Relaxed crystal structures

CsEuBr3 (Pnma), relaxed in r2SCAN+rVV10:
{"group": "Pnma", "cell": {"a": 8.345, "b": 11.693, "c": 8.009}, "sites": [["Cs", "4c", 0.0612, 0.25, 0.4818], ["Eu", "4a", 0, 0, 0], ["Br", "4c", 0.4924, 0.25, 0.5681], ["Br", "8d", 0.1998, 0.5352, 0.6959]]}
